Relaxed structures: Pm-3m AuZn(110) on Pm-3m PdCu3(110)

3 cells of AuZn(110) on 2 of PdCu3(110), with [1-11] along [1-10]; the film is strained by −4.7% and −4.7% in the plane and +6.0% along its normal. The learned potential PET-MAD placed the film on the substrate, for up to three pairs of terminations. DFT then relaxed up to 6 Å on each side of the interface, with the rest of the substrate held and the rest of the film rigid, and the same atoms of each slab alone.

The interface (18 Au, 30 Cu, 10 Pd and 18 Zn atoms), relaxed in r2SCAN+rVV10:
76
Lattice="0 5.1834 0 -7.3305 0 0 0 0 40.32" pbc="T T F"
Cu -5.5 1.351 7.37
Cu -1.835 1.351 7.37
Cu -5.5 3.83 7.371
Cu -1.835 3.83 7.371
Cu -3.666 2.591 8.491
Cu -0.001 2.591 8.491
Pd -3.666 5.183 8.474
Pd -0.001 5.183 8.474
Cu -5.498 1.292 9.83
Cu -1.832 1.292 9.83
Cu -5.498 3.892 9.831
Cu -1.833 3.892 9.831
Cu -3.665 0 11.09
Cu 0 0 11.09
Pd -3.665 2.591 11.101
Pd 0.001 2.591 11.101
Cu -5.498 1.296 12.371
Cu -1.833 1.296 12.371
Cu -5.498 3.888 12.371
Cu -1.833 3.888 12.371
Pd -3.665 0 13.667
Pd 0 0 13.667
Cu -3.665 2.592 13.667
Cu 0 2.592 13.667
Cu -5.503 1.297 14.961
Cu -1.832 1.299 14.951
Cu -5.505 3.888 14.952
Cu -1.835 3.895 14.961
Cu -3.667 0 16.222
Cu -0.01 0.003 16.281
Pd -3.665 2.593 16.258
Pd -0.015 2.596 16.252
Cu -5.539 1.285 17.529
Cu -1.819 1.285 17.526
Cu -5.534 3.881 17.515
Cu -1.813 3.908 17.576
Cu -3.711 2.541 18.811
Cu -0.014 2.606 18.848
Pd -3.729 5.173 18.775
Pd -7.262 0.032 18.983
Zn -1.918 1.27 20.113
Zn -5.348 3.805 20.142
Au -2.042 3.828 20.424
Au -4.584 1.226 21.037
Au -7.124 2.43 21.484
Zn -7.3 5.063 21.519
Zn -2.862 5.166 22.651
Au -2.981 2.604 22.994
Au -5.312 4.286 23.026
Zn -5.435 1.675 23.594
Au -0.728 0.954 23.798
Zn -0.603 3.562 23.774
Zn -4.229 3.509 25.352
Zn -6.627 5.069 25.803
Au -4.285 0.903 25.933
Zn -1.952 1.986 25.874
Au -6.688 2.515 25.975
Au -1.871 4.548 25.971
Zn -3.07 0.053 28.256
Au -0.626 0.917 28.256
Zn -5.513 1.781 28.256
Au -3.07 2.645 28.256
Zn -0.626 3.509 28.256
Au -5.513 4.373 28.256
Zn -6.734 0.056 30.625
Au -4.293 0.919 30.578
Zn -1.847 1.784 30.625
Au -6.737 2.647 30.578
Zn -4.291 3.512 30.625
Au -1.85 4.375 30.578
Au -0.624 0.917 32.959
Au -3.067 2.645 32.959
Au -5.511 4.372 32.959
Zn -3.067 0.054 33.117
Zn -5.511 1.782 33.117
Zn -0.624 3.51 33.117

The strained slab of Pm-3m AuZn(110) alone (18 Au and 18 Zn atoms), relaxed in r2SCAN+rVV10:
36
Lattice="0 5.1834 0 -7.3305 0 0 0 0 25.6" pbc="T T F"
Au -4.349 0.9 6.684
Au -6.792 2.629 6.683
Au -1.905 4.356 6.683
Zn -6.793 0.037 6.856
Zn -1.905 1.764 6.857
Zn -4.349 3.492 6.856
Zn -3.128 0.034 8.966
Zn -5.572 1.762 8.965
Zn -0.685 3.49 8.966
Au -0.685 0.899 9.43
Au -3.129 2.626 9.43
Au -5.572 4.354 9.429
Au -4.351 0.897 11.514
Au -6.794 2.625 11.514
Au -1.907 4.353 11.514
Zn -6.794 0.034 11.726
Zn -1.907 1.762 11.726
Zn -4.351 3.489 11.726
Zn -3.135 0.026 13.969
Au -0.691 0.89 13.969
Zn -5.578 1.754 13.969
Au -3.135 2.618 13.969
Zn -0.691 3.482 13.969
Au -5.578 4.346 13.969
Zn -6.799 0.029 16.337
Au -4.358 0.892 16.29
Zn -1.912 1.757 16.337
Au -6.802 2.62 16.29
Zn -4.356 3.485 16.337
Au -1.915 4.348 16.29
Au -0.689 0.89 18.671
Au -3.132 2.618 18.671
Au -5.576 4.345 18.671
Zn -3.132 0.027 18.829
Zn -5.576 1.755 18.829
Zn -0.689 3.483 18.829

The interface (18 Au, 30 Cu, 10 Pd and 18 Zn atoms), relaxed in r2SCAN+rVV10:
76
Lattice="0 5.1834 0 -7.3305 0 0 0 0 40.32" pbc="T T F"
Pd -3.666 2.589 7.361
Pd -0.001 2.589 7.361
Cu -3.665 5.181 7.434
Cu 0 5.181 7.434
Cu -5.499 1.3 8.607
Cu -1.833 1.3 8.607
Cu -5.497 3.884 8.604
Cu -1.832 3.884 8.604
Pd -3.665 0 9.928
Pd 0 0 9.928
Cu -3.667 2.591 9.908
Cu -0.002 2.591 9.908
Cu -5.498 1.299 11.202
Cu -1.833 1.299 11.202
Cu -5.498 3.886 11.203
Cu -1.833 3.886 11.203
Cu -3.665 0 12.473
Cu 0 0 12.473
Pd -3.665 2.592 12.473
Pd 0 2.592 12.473
Cu -5.498 1.296 13.769
Cu -1.833 1.296 13.769
Cu -5.498 3.888 13.769
Cu -1.833 3.888 13.769
Pd -3.666 0.007 15.039
Cu -7.328 2.594 15.045
Pd -7.329 0.003 15.05
Cu -3.667 2.6 15.055
Cu -5.488 1.308 16.336
Cu -1.842 1.313 16.324
Cu -5.492 3.906 16.331
Cu -1.838 3.891 16.31
Cu -7.289 0.019 17.621
Cu -3.705 0.025 17.609
Pd -7.297 2.607 17.609
Pd -3.698 2.625 17.663
Cu -1.821 1.288 18.822
Cu -1.806 3.963 18.791
Cu -5.512 1.296 18.975
Cu -5.544 3.917 19.002
Zn -0.106 0.139 20.214
Zn -3.513 2.496 20.267
Au -3.547 5.068 20.274
Au -0.237 2.757 20.42
Zn -5.5 3.889 21.666
Au -5.505 1.292 21.757
Au -1.876 1.243 22.15
Zn -1.899 3.855 22.392
Zn -7.186 2.244 23.515
Zn -3.865 0.316 23.576
Au -7.042 4.821 23.631
Au -4.065 2.927 23.656
Au -5.536 1.282 25.708
Zn -5.545 3.879 25.782
Zn -0.708 0.493 25.892
Zn -3.019 2.004 25.879
Au -0.643 3.068 25.866
Au -3.087 4.609 25.906
Zn -4.309 0.388 28.217
Au -1.865 1.251 28.217
Zn -6.752 2.115 28.217
Au -4.309 2.979 28.217
Zn -1.865 3.843 28.217
Au -6.752 4.707 28.217
Au -5.532 1.254 30.539
Au -0.645 2.981 30.539
Au -3.089 4.709 30.539
Zn -0.643 0.39 30.586
Zn -3.087 2.118 30.586
Zn -5.53 3.846 30.586
Au -1.863 1.251 32.92
Au -4.306 2.979 32.92
Au -6.75 4.707 32.92
Zn -4.307 0.388 33.078
Zn -6.75 2.116 33.078
Zn -1.863 3.844 33.078
